Relaxed structures from a DFT study of the reaction SiH3* → SiH2* + H* (decomposition of an adsorbed fragment; the group's H moves to a surface Si atom that is three or more bonds from its site, and its Si atom bonds to a surface Si atom that is two bonds from its site) at the two atoms of one dimer (Si-SiH3 and Si-H) on otherwise clean Si(001)-2×1

They can include metastable forms and reference structures, such as a clean host or a free molecule. Learned potentials proposed many of the starting structures, and made any amorphous part.

A slab (H36Si113), relaxed in r2SCAN+rVV10 with the first 64 atoms held:
149
Lattice="15.3748 0 0 0 15.3748 0 0 0 25" pbc="T T F"
H 1.922 0.789 6
H 5.766 0.789 6
H 9.609 0.789 6
H 13.453 0.789 6
H 1.922 3.055 6
H 5.766 3.055 6
H 9.609 3.055 6
H 13.453 3.055 6
H 1.922 4.633 6
H 5.766 4.633 6
H 9.609 4.633 6
H 13.453 4.633 6
H 1.922 6.899 6
H 5.766 6.899 6
H 9.609 6.899 6
H 13.453 6.899 6
H 1.922 8.476 6
H 5.766 8.476 6
H 9.609 8.476 6
H 13.453 8.476 6
H 1.922 10.742 6
H 5.766 10.742 6
H 9.609 10.742 6
H 13.453 10.742 6
H 1.922 12.32 6
H 5.766 12.32 6
H 9.609 12.32 6
H 13.453 12.32 6
H 1.922 14.586 6
H 5.766 14.586 6
H 9.609 14.586 6
H 13.453 14.586 6
Si 1.922 1.922 6.968
Si 5.766 1.922 6.968
Si 9.609 1.922 6.968
Si 13.453 1.922 6.968
Si 1.922 5.766 6.968
Si 5.766 5.766 6.968
Si 9.609 5.766 6.968
Si 13.453 5.766 6.968
Si 1.922 9.609 6.968
Si 5.766 9.609 6.968
Si 9.609 9.609 6.968
Si 13.453 9.609 6.968
Si 1.922 13.453 6.968
Si 5.766 13.453 6.968
Si 9.609 13.453 6.968
Si 13.453 13.453 6.968
Si 0 1.922 8.327
Si 3.844 1.922 8.327
Si 7.687 1.922 8.327
Si 11.531 1.922 8.327
Si 0 5.766 8.327
Si 3.844 5.766 8.327
Si 7.687 5.766 8.327
Si 11.531 5.766 8.327
Si 0 9.609 8.327
Si 3.844 9.609 8.327
Si 7.687 9.609 8.327
Si 11.531 9.609 8.327
Si 0 13.453 8.327
Si 3.844 13.453 8.327
Si 7.687 13.453 8.327
Si 11.531 13.453 8.327
Si 3.861 0 9.688
Si 7.623 0 9.683
Si 11.544 0 9.686
Si 15.309 0 9.682
Si 3.905 3.842 9.68
Si 7.673 3.842 9.687
Si 11.589 3.844 9.686
Si 15.355 3.844 9.686
Si 3.859 7.687 9.684
Si 7.629 7.687 9.678
Si 11.558 7.687 9.679
Si 15.311 7.687 9.682
Si 3.905 11.533 9.68
Si 7.673 11.533 9.687
Si 11.589 11.531 9.686
Si 15.355 11.531 9.686
Si 1.889 0 10.94
Si 9.575 0 10.945
Si 1.952 3.844 10.938
Si 1.892 7.687 10.94
Si 9.589 7.687 10.925
Si 1.952 11.532 10.938
Si 9.635 3.845 10.954
Si 9.635 11.529 10.954
Si 5.739 0 11.146
Si 13.423 0 11.142
Si 5.791 3.835 11.136
Si 13.478 3.848 11.144
Si 5.741 7.687 11.132
Si 13.429 7.687 11.145
Si 5.791 11.539 11.136
Si 13.478 11.527 11.144
Si 1.922 1.923 12.265
Si 9.61 1.918 12.278
Si 1.925 5.764 12.266
Si 9.647 5.776 12.256
Si 1.925 9.611 12.265
Si 9.646 9.598 12.255
Si 1.922 13.452 12.266
Si 9.609 13.456 12.279
Si 13.454 1.923 12.549
Si 5.754 5.761 12.532
Si 5.754 9.613 12.533
Si 13.454 13.452 12.548
Si 5.768 1.92 12.559
Si 13.446 5.765 12.556
Si 13.446 9.609 12.557
Si 5.768 13.455 12.558
Si 7.799 5.806 13.745
Si 7.799 9.567 13.746
Si 0.107 1.815 13.8
Si 7.796 1.802 13.821
Si 3.734 2.028 13.805
Si 11.431 2.025 13.809
Si 3.738 5.656 13.803
Si 11.409 5.714 13.802
Si 0.107 5.872 13.796
Si 0.107 9.501 13.797
Si 3.737 9.721 13.803
Si 11.409 9.661 13.801
Si 3.735 13.348 13.805
Si 11.431 13.35 13.809
Si 0.106 13.558 13.801
Si 7.795 13.571 13.822
Si 2.839 0.001 14.536
Si 10.552 0 14.55
Si 0.992 3.845 14.536
Si 8.718 3.814 14.537
Si 2.859 7.689 14.536
Si 0.992 11.528 14.537
Si 8.718 11.559 14.537
Si 8.464 7.686 15.01
Si 10.869 7.687 14.982
Si 10.928 3.863 15.232
Si 10.928 11.512 15.23
Si 0.616 0 15.262
Si 8.327 -0.001 15.282
Si 3.217 3.843 15.265
Si 0.634 7.687 15.253
Si 3.218 11.534 15.266
H 11.368 7.688 16.389
H 5.965 7.693 16.9
Si 7.438 7.682 17.108
H 7.809 6.46 17.866
H 7.826 8.889 17.881

A slab (H36Si113), relaxed in r2SCAN+rVV10 with the first 64 atoms held:
149
Lattice="15.3748 0 0 0 15.3748 0 0 0 25" pbc="T T F"
H 1.922 0.789 6
H 5.766 0.789 6
H 9.609 0.789 6
H 13.453 0.789 6
H 1.922 3.055 6
H 5.766 3.055 6
H 9.609 3.055 6
H 13.453 3.055 6
H 1.922 4.633 6
H 5.766 4.633 6
H 9.609 4.633 6
H 13.453 4.633 6
H 1.922 6.899 6
H 5.766 6.899 6
H 9.609 6.899 6
H 13.453 6.899 6
H 1.922 8.476 6
H 5.766 8.476 6
H 9.609 8.476 6
H 13.453 8.476 6
H 1.922 10.742 6
H 5.766 10.742 6
H 9.609 10.742 6
H 13.453 10.742 6
H 1.922 12.32 6
H 5.766 12.32 6
H 9.609 12.32 6
H 13.453 12.32 6
H 1.922 14.586 6
H 5.766 14.586 6
H 9.609 14.586 6
H 13.453 14.586 6
Si 1.922 1.922 6.968
Si 5.766 1.922 6.968
Si 9.609 1.922 6.968
Si 13.453 1.922 6.968
Si 1.922 5.766 6.968
Si 5.766 5.766 6.968
Si 9.609 5.766 6.968
Si 13.453 5.766 6.968
Si 1.922 9.609 6.968
Si 5.766 9.609 6.968
Si 9.609 9.609 6.968
Si 13.453 9.609 6.968
Si 1.922 13.453 6.968
Si 5.766 13.453 6.968
Si 9.609 13.453 6.968
Si 13.453 13.453 6.968
Si 0 1.922 8.327
Si 3.844 1.922 8.327
Si 7.687 1.922 8.327
Si 11.531 1.922 8.327
Si 0 5.766 8.327
Si 3.844 5.766 8.327
Si 7.687 5.766 8.327
Si 11.531 5.766 8.327
Si 0 9.609 8.327
Si 3.844 9.609 8.327
Si 7.687 9.609 8.327
Si 11.531 9.609 8.327
Si 0 13.453 8.327
Si 3.844 13.453 8.327
Si 7.687 13.453 8.327
Si 11.531 13.453 8.327
Si 3.88 0 9.697
Si 15.321 0.002 9.679
Si 3.896 3.847 9.685
Si 7.651 3.846 9.69
Si 11.544 3.846 9.716
Si 15.334 3.845 9.696
Si 3.866 7.68 9.679
Si 7.637 7.683 9.679
Si 11.579 7.675 9.66
Si 15.333 7.684 9.668
Si 3.885 11.538 9.662
Si 7.651 11.536 9.665
Si 11.599 11.546 9.667
Si 15.355 11.537 9.681
Si 7.663 15.364 9.72
Si 11.548 15.366 9.703
Si 1.9 0.008 10.939
Si 1.939 3.846 10.94
Si 9.62 7.607 10.898
Si 1.902 7.684 10.94
Si 1.945 11.535 10.939
Si 9.629 11.547 10.889
Si 9.574 3.843 11.005
Si 9.616 15.347 11.036
Si 13.44 0.023 11.139
Si 5.776 3.858 11.149
Si 5.741 7.658 11.127
Si 13.456 7.672 11.108
Si 5.76 11.549 11.099
Si 13.477 11.553 11.133
Si 5.765 0.014 11.17
Si 13.447 3.849 11.161
Si 9.677 9.582 12.076
Si 1.912 1.926 12.272
Si 9.593 1.911 12.344
Si 1.914 5.766 12.272
Si 9.553 5.78 12.342
Si 1.939 9.61 12.26
Si 1.915 13.458 12.261
Si 9.573 13.356 12.367
Si 5.725 9.615 12.452
Si 13.517 9.605 12.481
Si 13.47 13.477 12.547
Si 5.77 1.947 12.572
Si 13.422 1.928 12.577
Si 5.789 5.77 12.589
Si 13.429 5.785 12.557
Si 5.737 13.441 12.551
Si 7.842 9.606 13.455
Si 11.463 9.58 13.627
Si 0.093 1.824 13.801
Si 3.731 2.047 13.806
Si 11.391 1.956 13.837
Si 3.738 5.654 13.799
Si 11.388 5.783 13.8
Si 0.091 5.884 13.8
Si 0.126 9.503 13.791
Si 3.753 9.717 13.795
Si 3.717 13.349 13.801
Si 0.113 13.578 13.809
Si 7.763 2.106 13.877
Si 7.786 5.751 13.916
Si 7.715 13.375 13.885
Si 11.478 13.609 13.866
Si 2.854 0.016 14.537
Si 0.973 3.855 14.538
Si 2.863 7.686 14.527
Si 0.989 11.539 14.528
Si 10.672 11.561 14.524
Si 8.612 0.06 14.586
Si 10.771 7.76 14.947
Si 8.377 7.874 14.947
Si 10.73 3.886 15.049
Si 8.357 11.338 14.973
Si 10.854 0.073 15.18
Si 0.632 0.017 15.265
Si 3.197 3.854 15.267
Si 8.306 3.906 15.342
Si 0.638 7.694 15.257
Si 3.213 11.53 15.256
H 11.329 7.861 16.328
H 11.411 3.894 16.38
Si 7.708 9.581 16.498
H 6.217 9.662 16.482
H 8.166 9.615 17.916

A slab (H36Si113), relaxed in r2SCAN+rVV10 with the first 64 atoms held:
149
Lattice="15.3748 0 0 0 15.3748 0 0 0 25" pbc="T T F"
H 1.922 0.789 6
H 5.766 0.789 6
H 9.609 0.789 6
H 13.453 0.789 6
H 1.922 3.055 6
H 5.766 3.055 6
H 9.609 3.055 6
H 13.453 3.055 6
H 1.922 4.633 6
H 5.766 4.633 6
H 9.609 4.633 6
H 13.453 4.633 6
H 1.922 6.899 6
H 5.766 6.899 6
H 9.609 6.899 6
H 13.453 6.899 6
H 1.922 8.476 6
H 5.766 8.476 6
H 9.609 8.476 6
H 13.453 8.476 6
H 1.922 10.742 6
H 5.766 10.742 6
H 9.609 10.742 6
H 13.453 10.742 6
H 1.922 12.32 6
H 5.766 12.32 6
H 9.609 12.32 6
H 13.453 12.32 6
H 1.922 14.586 6
H 5.766 14.586 6
H 9.609 14.586 6
H 13.453 14.586 6
Si 1.922 1.922 6.968
Si 5.766 1.922 6.968
Si 9.609 1.922 6.968
Si 13.453 1.922 6.968
Si 1.922 5.766 6.968
Si 5.766 5.766 6.968
Si 9.609 5.766 6.968
Si 13.453 5.766 6.968
Si 1.922 9.609 6.968
Si 5.766 9.609 6.968
Si 9.609 9.609 6.968
Si 13.453 9.609 6.968
Si 1.922 13.453 6.968
Si 5.766 13.453 6.968
Si 9.609 13.453 6.968
Si 13.453 13.453 6.968
Si 0 1.922 8.327
Si 3.844 1.922 8.327
Si 7.687 1.922 8.327
Si 11.531 1.922 8.327
Si 0 5.766 8.327
Si 3.844 5.766 8.327
Si 7.687 5.766 8.327
Si 11.531 5.766 8.327
Si 0 9.609 8.327
Si 3.844 9.609 8.327
Si 7.687 9.609 8.327
Si 11.531 9.609 8.327
Si 0 13.453 8.327
Si 3.844 13.453 8.327
Si 7.687 13.453 8.327
Si 11.531 13.453 8.327
Si 3.87 0.002 9.685
Si 7.635 0.01 9.699
Si 11.54 0.009 9.703
Si -0.001 3.84 9.68
Si 3.885 3.836 9.672
Si 7.649 3.84 9.673
Si 11.61 3.831 9.665
Si 3.848 7.694 9.679
Si 7.623 7.687 9.677
Si 11.58 7.701 9.667
Si 15.333 7.692 9.674
Si 3.893 11.527 9.692
Si 7.66 11.529 9.7
Si 11.57 11.523 9.708
Si 15.351 11.531 9.695
Si 15.323 15.372 9.676
Si 9.641 3.82 10.887
Si 9.609 7.741 10.893
Si 1.901 15.369 10.934
Si 9.581 0.032 11.002
Si 1.949 3.854 10.962
Si 1.893 7.69 10.955
Si 1.939 11.519 10.961
Si 9.61 11.516 10.996
Si 5.762 3.828 11.118
Si 13.493 3.84 11.12
Si 5.726 7.704 11.12
Si 13.454 7.707 11.123
Si 13.436 15.357 11.132
Si 5.746 0.002 11.156
Si 5.783 11.517 11.159
Si 13.467 11.518 11.158
Si 9.682 5.773 12.099
Si 1.918 1.912 12.256
Si 9.529 1.998 12.346
Si 1.954 5.77 12.285
Si 1.925 9.606 12.29
Si 9.586 9.579 12.339
Si 1.915 13.456 12.265
Si 9.589 13.461 12.311
Si 13.513 1.913 12.518
Si 5.69 5.766 12.473
Si 13.55 5.77 12.493
Si 5.744 1.928 12.567
Si 5.716 9.592 12.58
Si 13.46 9.599 12.578
Si 5.744 13.449 12.556
Si 13.466 13.449 12.562
Si 7.825 5.765 13.451
Si 11.496 5.822 13.649
Si 0.134 1.807 13.814
Si 11.495 1.893 13.786
Si 3.717 2.022 13.802
Si 3.721 5.743 13.819
Si 0.144 5.902 13.822
Si 0.113 9.471 13.83
Si 3.687 9.633 13.822
Si 11.404 9.623 13.819
Si 3.722 13.34 13.811
Si 11.433 13.337 13.825
Si 7.762 13.545 13.826
Si 0.12 13.55 13.812
Si 7.733 1.912 13.905
Si 7.729 9.482 13.877
Si 1 3.861 14.518
Si 10.59 3.88 14.506
Si 0.997 11.504 14.526
Si 2.843 15.368 14.546
Si 8.662 11.514 14.581
Si 10.451 15.323 14.552
Si 8.276 4.011 14.965
Si 8.421 7.455 14.973
Si 10.81 7.638 14.97
Si 3.088 7.685 15.016
Si 3.22 3.865 15.205
Si 3.214 11.504 15.226
Si 10.883 11.49 15.201
Si 8.252 0.015 15.256
Si 0.655 7.685 15.314
Si 0.62 15.365 15.279
H 11.353 7.524 16.355
H 3.745 7.685 16.36
H 6.182 5.749 16.467
Si 7.673 5.77 16.504
H 8.125 5.733 17.923

A slab (H36Si113), relaxed in r2SCAN+rVV10 with the first 64 atoms held:
149
Lattice="15.3748 0 0 0 15.3748 0 0 0 25" pbc="T T F"
H 1.922 0.789 6
H 5.766 0.789 6
H 9.609 0.789 6
H 13.453 0.789 6
H 1.922 3.055 6
H 5.766 3.055 6
H 9.609 3.055 6
H 13.453 3.055 6
H 1.922 4.633 6
H 5.766 4.633 6
H 9.609 4.633 6
H 13.453 4.633 6
H 1.922 6.899 6
H 5.766 6.899 6
H 9.609 6.899 6
H 13.453 6.899 6
H 1.922 8.476 6
H 5.766 8.476 6
H 9.609 8.476 6
H 13.453 8.476 6
H 1.922 10.742 6
H 5.766 10.742 6
H 9.609 10.742 6
H 13.453 10.742 6
H 1.922 12.32 6
H 5.766 12.32 6
H 9.609 12.32 6
H 13.453 12.32 6
H 1.922 14.586 6
H 5.766 14.586 6
H 9.609 14.586 6
H 13.453 14.586 6
Si 1.922 1.922 6.968
Si 5.766 1.922 6.968
Si 9.609 1.922 6.968
Si 13.453 1.922 6.968
Si 1.922 5.766 6.968
Si 5.766 5.766 6.968
Si 9.609 5.766 6.968
Si 13.453 5.766 6.968
Si 1.922 9.609 6.968
Si 5.766 9.609 6.968
Si 9.609 9.609 6.968
Si 13.453 9.609 6.968
Si 1.922 13.453 6.968
Si 5.766 13.453 6.968
Si 9.609 13.453 6.968
Si 13.453 13.453 6.968
Si 0 1.922 8.327
Si 3.844 1.922 8.327
Si 7.687 1.922 8.327
Si 11.531 1.922 8.327
Si 0 5.766 8.327
Si 3.844 5.766 8.327
Si 7.687 5.766 8.327
Si 11.531 5.766 8.327
Si 0 9.609 8.327
Si 3.844 9.609 8.327
Si 7.687 9.609 8.327
Si 11.531 9.609 8.327
Si 0 13.453 8.327
Si 3.844 13.453 8.327
Si 7.687 13.453 8.327
Si 11.531 13.453 8.327
Si 3.876 0.001 9.694
Si 7.645 0.008 9.705
Si 11.526 0.009 9.709
Si 3.896 3.835 9.666
Si 7.661 3.839 9.67
Si 11.602 3.831 9.665
Si 15.365 3.84 9.678
Si 3.86 7.695 9.674
Si 7.636 7.689 9.675
Si 11.572 7.7 9.666
Si 15.327 7.691 9.672
Si 3.909 11.529 9.689
Si 7.672 11.531 9.699
Si 11.561 11.524 9.708
Si 15.345 11.53 9.694
Si 15.314 15.372 9.679
Si 1.954 3.841 10.939
Si 9.642 3.814 10.9
Si 1.899 7.691 10.938
Si 9.613 7.754 10.909
Si 1.948 11.531 10.94
Si 1.896 15.368 10.936
Si 9.579 0.021 11.033
Si 9.611 11.526 11.009
Si 5.772 3.818 11.111
Si 13.484 3.834 11.121
Si 5.736 7.714 11.115
Si 13.448 7.708 11.118
Si 13.426 15.352 11.135
Si 5.794 11.529 11.157
Si 13.461 11.523 11.155
Si 5.755 15.369 11.166
Si 9.686 5.777 12.093
Si 1.92 1.916 12.259
Si 1.942 5.766 12.259
Si 1.913 9.61 12.27
Si 9.577 9.591 12.343
Si 1.918 13.451 12.271
Si 9.581 13.454 12.347
Si 9.537 1.995 12.367
Si 5.728 5.764 12.448
Si 13.489 1.908 12.523
Si 13.516 5.77 12.487
Si 5.763 1.928 12.572
Si 5.777 9.601 12.574
Si 13.421 9.599 12.568
Si 5.782 13.446 12.579
Si 13.433 13.445 12.567
Si 7.842 5.77 13.459
Si 11.473 5.815 13.659
Si 0.117 1.799 13.808
Si 11.49 1.87 13.817
Si 3.726 2.024 13.797
Si 3.758 5.661 13.794
Si 0.129 5.873 13.79
Si 0.091 9.495 13.799
Si 3.735 9.721 13.797
Si 11.385 9.65 13.824
Si 3.738 13.341 13.804
Si 0.098 13.551 13.801
Si 7.74 1.907 13.92
Si 7.774 9.563 13.892
Si 11.422 13.289 13.853
Si 7.795 13.466 13.856
Si 0.994 3.838 14.527
Si 10.609 3.863 14.54
Si 2.862 7.69 14.526
Si 0.979 11.521 14.537
Si 2.848 15.366 14.539
Si 10.476 15.291 14.583
Si 8.288 4.013 14.967
Si 8.401 7.489 14.959
Si 10.796 7.651 14.957
Si 8.446 11.517 15.059
Si 3.218 3.845 15.248
Si 8.258 15.366 15.22
Si 0.638 7.682 15.256
Si 3.203 11.529 15.259
Si 10.867 11.473 15.255
Si 0.623 15.36 15.269
H 11.335 7.537 16.345
H 7.828 11.53 16.418
H 6.191 5.754 16.462
Si 7.683 5.788 16.49
H 8.127 5.757 17.913

A slab (H36Si113), relaxed in r2SCAN+rVV10 with the first 64 atoms held:
149
Lattice="15.3748 0 0 0 15.3748 0 0 0 25" pbc="T T F"
H 1.922 0.789 6
H 5.766 0.789 6
H 9.609 0.789 6
H 13.453 0.789 6
H 1.922 3.055 6
H 5.766 3.055 6
H 9.609 3.055 6
H 13.453 3.055 6
H 1.922 4.633 6
H 5.766 4.633 6
H 9.609 4.633 6
H 13.453 4.633 6
H 1.922 6.899 6
H 5.766 6.899 6
H 9.609 6.899 6
H 13.453 6.899 6
H 1.922 8.476 6
H 5.766 8.476 6
H 9.609 8.476 6
H 13.453 8.476 6
H 1.922 10.742 6
H 5.766 10.742 6
H 9.609 10.742 6
H 13.453 10.742 6
H 1.922 12.32 6
H 5.766 12.32 6
H 9.609 12.32 6
H 13.453 12.32 6
H 1.922 14.586 6
H 5.766 14.586 6
H 9.609 14.586 6
H 13.453 14.586 6
Si 1.922 1.922 6.968
Si 5.766 1.922 6.968
Si 9.609 1.922 6.968
Si 13.453 1.922 6.968
Si 1.922 5.766 6.968
Si 5.766 5.766 6.968
Si 9.609 5.766 6.968
Si 13.453 5.766 6.968
Si 1.922 9.609 6.968
Si 5.766 9.609 6.968
Si 9.609 9.609 6.968
Si 13.453 9.609 6.968
Si 1.922 13.453 6.968
Si 5.766 13.453 6.968
Si 9.609 13.453 6.968
Si 13.453 13.453 6.968
Si 0 1.922 8.327
Si 3.844 1.922 8.327
Si 7.687 1.922 8.327
Si 11.531 1.922 8.327
Si 0 5.766 8.327
Si 3.844 5.766 8.327
Si 7.687 5.766 8.327
Si 11.531 5.766 8.327
Si 0 9.609 8.327
Si 3.844 9.609 8.327
Si 7.687 9.609 8.327
Si 11.531 9.609 8.327
Si 0 13.453 8.327
Si 3.844 13.453 8.327
Si 7.687 13.453 8.327
Si 11.531 13.453 8.327
Si 3.871 0.003 9.695
Si 7.636 0.003 9.701
Si 11.522 0.007 9.707
Si 15.311 0.001 9.68
Si 3.9 3.836 9.669
Si 7.67 3.839 9.677
Si 11.606 3.831 9.667
Si 15.363 3.841 9.684
Si 3.862 7.694 9.674
Si 7.641 7.692 9.68
Si 11.573 7.702 9.666
Si 15.327 7.69 9.673
Si 3.904 11.529 9.686
Si 7.662 11.528 9.691
Si 11.56 11.522 9.703
Si 15.345 11.53 9.69
Si 1.891 -0.001 10.937
Si 1.957 3.842 10.94
Si 9.652 3.808 10.909
Si 1.901 7.687 10.938
Si 9.619 7.729 10.917
Si 1.944 11.532 10.939
Si 9.567 0.02 11.018
Si 9.602 11.505 10.99
Si 13.421 0.003 11.134
Si 5.778 3.821 11.114
Si 13.484 3.84 11.132
Si 5.737 7.705 11.115
Si 13.448 7.694 11.121
Si 13.459 11.525 11.147
Si 5.75 0.008 11.166
Si 5.788 11.529 11.153
Si 9.717 5.765 12.115
Si 1.917 1.92 12.266
Si 1.946 5.765 12.266
Si 1.913 9.609 12.264
Si 9.561 9.582 12.337
Si 9.559 13.436 12.3
Si 1.915 13.454 12.267
Si 9.546 1.969 12.352
Si 13.459 1.922 12.547
Si 5.747 5.763 12.459
Si 13.496 5.771 12.515
Si 13.455 13.458 12.542
Si 5.774 1.937 12.585
Si 5.763 9.598 12.565
Si 13.445 9.598 12.552
Si 5.765 13.452 12.564
Si 7.867 5.763 13.463
Si 11.453 5.777 13.702
Si 0.107 1.811 13.808
Si 3.73 2.031 13.802
Si 11.433 1.981 13.812
Si 3.768 5.659 13.798
Si 0.128 5.872 13.791
Si 0.101 9.492 13.803
Si 11.406 9.584 13.798
Si 3.728 9.719 13.795
Si 3.73 13.347 13.801
Si 11.423 13.411 13.786
Si 7.783 13.492 13.832
Si 0.101 13.561 13.804
Si 7.767 1.953 13.926
Si 7.755 9.532 13.888
Si 2.848 0.002 14.54
Si 0.998 3.842 14.532
Si 2.866 7.683 14.529
Si 0.979 11.526 14.534
Si 10.465 0.011 14.572
Si 10.746 3.92 14.925
Si 8.358 4.041 14.986
Si 8.392 7.48 14.979
Si 10.792 7.632 14.974
Si 8.344 11.524 15.029
Si 10.742 11.506 14.965
Si 8.259 0.006 15.208
Si 3.222 3.848 15.256
Si 0.641 7.679 15.26
Si 3.202 11.531 15.256
Si 0.622 15.371 15.268
H 6.122 5.78 16.381
H 11.339 7.583 16.361
H 7.859 11.545 16.44
Si 7.612 5.773 16.484
H 7.98 5.778 17.929

A slab (H36Si113), relaxed in r2SCAN+rVV10 with the first 64 atoms held:
149
Lattice="15.3748 0 0 0 15.3748 0 0 0 25" pbc="T T F"
H 1.922 0.789 6
H 5.766 0.789 6
H 9.609 0.789 6
H 13.453 0.789 6
H 1.922 3.055 6
H 5.766 3.055 6
H 9.609 3.055 6
H 13.453 3.055 6
H 1.922 4.633 6
H 5.766 4.633 6
H 9.609 4.633 6
H 13.453 4.633 6
H 1.922 6.899 6
H 5.766 6.899 6
H 9.609 6.899 6
H 13.453 6.899 6
H 1.922 8.476 6
H 5.766 8.476 6
H 9.609 8.476 6
H 13.453 8.476 6
H 1.922 10.742 6
H 5.766 10.742 6
H 9.609 10.742 6
H 13.453 10.742 6
H 1.922 12.32 6
H 5.766 12.32 6
H 9.609 12.32 6
H 13.453 12.32 6
H 1.922 14.586 6
H 5.766 14.586 6
H 9.609 14.586 6
H 13.453 14.586 6
Si 1.922 1.922 6.968
Si 5.766 1.922 6.968
Si 9.609 1.922 6.968
Si 13.453 1.922 6.968
Si 1.922 5.766 6.968
Si 5.766 5.766 6.968
Si 9.609 5.766 6.968
Si 13.453 5.766 6.968
Si 1.922 9.609 6.968
Si 5.766 9.609 6.968
Si 9.609 9.609 6.968
Si 13.453 9.609 6.968
Si 1.922 13.453 6.968
Si 5.766 13.453 6.968
Si 9.609 13.453 6.968
Si 13.453 13.453 6.968
Si 0 1.922 8.327
Si 3.844 1.922 8.327
Si 7.687 1.922 8.327
Si 11.531 1.922 8.327
Si 0 5.766 8.327
Si 3.844 5.766 8.327
Si 7.687 5.766 8.327
Si 11.531 5.766 8.327
Si 0 9.609 8.327
Si 3.844 9.609 8.327
Si 7.687 9.609 8.327
Si 11.531 9.609 8.327
Si 0 13.453 8.327
Si 3.844 13.453 8.327
Si 7.687 13.453 8.327
Si 11.531 13.453 8.327
Si 7.632 0 9.703
Si 11.517 -0.001 9.717
Si 3.898 3.845 9.682
Si 7.656 3.846 9.684
Si 11.566 3.85 9.698
Si 15.345 3.845 9.684
Si 3.856 7.682 9.673
Si 7.64 7.682 9.678
Si 11.58 7.67 9.666
Si 15.324 7.687 9.675
Si 3.903 11.538 9.67
Si 7.68 11.539 9.684
Si 11.613 11.545 9.67
Si 15.363 11.533 9.687
Si 3.865 15.369 9.693
Si 15.306 15.37 9.679
Si 1.941 3.842 10.937
Si 1.897 7.691 10.94
Si 9.618 7.673 10.906
Si 1.96 11.531 10.94
Si 9.665 11.585 10.918
Si 1.887 15.368 10.938
Si 9.599 3.877 10.973
Si 9.552 15.356 11.033
Si 5.784 3.843 11.143
Si 13.465 3.847 11.143
Si 5.734 7.683 11.108
Si 13.448 7.692 11.127
Si 5.783 11.55 11.115
Si 13.49 11.529 11.141
Si 13.421 15.351 11.14
Si 5.744 15.346 11.163
Si 9.744 9.622 12.118
Si 1.913 1.918 12.258
Si 9.592 1.969 12.312
Si 1.914 5.764 12.26
Si 9.592 5.798 12.313
Si 1.946 9.61 12.272
Si 1.92 13.45 12.272
Si 9.571 13.426 12.387
Si 5.73 1.912 12.541
Si 13.475 1.906 12.526
Si 5.739 5.779 12.537
Si 13.458 5.778 12.541
Si 5.763 9.615 12.47
Si 13.466 9.605 12.539
Si 5.787 13.423 12.597
Si 13.439 13.437 12.569
Si 7.893 9.625 13.457
Si 11.427 9.68 13.744
Si 0.109 1.807 13.803
Si 7.721 1.792 13.84
Si 11.458 1.915 13.775
Si 3.715 2.021 13.801
Si 3.723 5.657 13.794
Si 11.423 5.794 13.787
Si 0.106 5.88 13.803
Si 7.732 5.901 13.842
Si 0.118 9.503 13.79
Si 3.776 9.719 13.801
Si 3.737 13.333 13.807
Si 0.102 13.549 13.804
Si 11.44 13.264 13.878
Si 7.783 13.352 13.936
Si 0.984 3.845 14.529
Si 2.868 7.699 14.528
Si 0.999 11.525 14.539
Si 2.848 15.359 14.541
Si 8.471 3.829 14.625
Si 10.554 15.281 14.56
Si 10.836 3.84 14.977
Si 10.822 7.756 14.956
Si 8.425 7.911 14.98
Si 8.5 11.3 14.999
Si 8.322 15.31 15.19
Si 3.207 3.842 15.257
Si 0.645 7.697 15.255
Si 10.919 11.415 15.28
Si 3.225 11.522 15.266
Si 0.623 15.365 15.261
H 6.116 9.593 16.312
H 11.189 3.849 16.425
H 11.35 7.766 16.352
Si 7.602 9.616 16.471
H 7.908 9.56 17.929
